Relaxed crystal structures

CrF3 (Fd-3m), relaxed in r2SCAN+U:
{"group": "Fd-3m", "origin": 2, "cell": {"a": 10.174}, "sites": [["Cr", "16c", 0, 0, 0], ["F", "48f", 0.3131, 0.125, 0.125]]}

CrF3 (I4132), relaxed in r2SCAN+U:
{"group": "I4_132", "cell": {"a": 8.364}, "sites": [["Cr", "8a", 0.125, 0.125, 0.125], ["F", "24g", 0.125, 0.1038, 0.3538]]}

HgCr2F6 (Fd-3m), relaxed in r2SCAN+U:
{"group": "Fd-3m", "origin": 2, "cell": {"a": 10.251}, "sites": [["Hg", "8b", 0.375, 0.375, 0.375], ["Cr", "16c", 0, 0, 0], ["F", "48f", 0.3105, 0.125, 0.125]]}

BaCr2F6 (I4122), relaxed in r2SCAN+U:
{"group": "I4_122", "cell": {"a": 7.503, "c": 9.883}, "sites": [["Ba", "4b", 0, 0, 0.5], ["Cr", "8d", 0.1392, 0.1392, 0], ["F", "8e", -0.1244, 0.1244, 0], ["F", "16g", 0.4001, 0.1507, 0.0089]]}

RbCr2F6 (Imma), relaxed in r2SCAN+U:
{"group": "Imma", "cell": {"a": 7.474, "b": 7.135, "c": 10.458}, "sites": [["Rb", "4e", 0, 0.25, 0.6177], ["Cr", "4a", 0, 0, 0], ["Cr", "4c", 0.25, 0.25, 0.25], ["F", "4e", 0, 0.25, -0.0785], ["F", "4e", 0, 0.25, 0.2913], ["F", "16j", 0.2218, 0.0597, 0.1239]]}

KCr2F6 (P-1), relaxed in r2SCAN+U:
{"group": "P-1", "cell": {"a": 6.783, "b": 7.209, "c": 7.215, "alpha": 116.27, "beta": 93.48, "gamma": 116.43}, "sites": [["K", "2i", 0.4379, 0.8622, 0.6947], ["Cr", "1a", 0, 0, 0], ["Cr", "1b", 0, 0, 0.5], ["Cr", "1c", 0, 0.5, 0], ["Cr", "1e", 0.5, 0.5, 0], ["F", "2i", 0.0635, 0.1379, 0.3187], ["F", "2i", 0.1307, 0.7892, 0.9764], ["F", "2i", 0.2222, 0.916, 0.4381], ["F", "2i", 0.2353, 0.3219, 0.7437], ["F", "2i", 0.3132, 0.5952, 0.1601], ["F", "2i", 0.3916, 0.226, 0.0278]]}

BeCr2F7 (C2/c), relaxed in r2SCAN+U:
{"group": "C2/c", "cell": {"a": 9.518, "b": 10.156, "c": 7.042, "beta": 95.38}, "sites": [["Be", "4e", 0, 0.7491, 0.25], ["Cr", "4a", 0, 0, 0], ["Cr", "4d", 0.25, 0.25, 0.5], ["F", "4e", 0, 0.0782, 0.25], ["F", "8f", -0.0766, -0.1589, 0.092], ["F", "8f", 0.1828, -0.0738, 0.0584], ["F", "8f", 0.1128, -0.3289, 0.1572]]}

NaCr2F6 (P-1), relaxed in r2SCAN+U:
{"group": "P-1", "cell": {"a": 6.591, "b": 7.074, "c": 6.985, "alpha": 113.3, "beta": 95.6, "gamma": 114.99}, "sites": [["Na", "2i", 0.4933, 0.9547, 0.7312], ["Cr", "1a", 0, 0, 0], ["Cr", "1b", 0, 0, 0.5], ["Cr", "1c", 0, 0.5, 0], ["Cr", "1e", 0.5, 0.5, 0], ["F", "2i", 0.0703, 0.1483, 0.3199], ["F", "2i", 0.1461, 0.8055, 1.0031], ["F", "2i", 0.2572, 0.95, 0.4758], ["F", "2i", 0.2077, 0.3144, 0.7563], ["F", "2i", 0.3129, 0.5832, 0.1728], ["F", "2i", 0.4239, 0.2271, 0.0349]]}
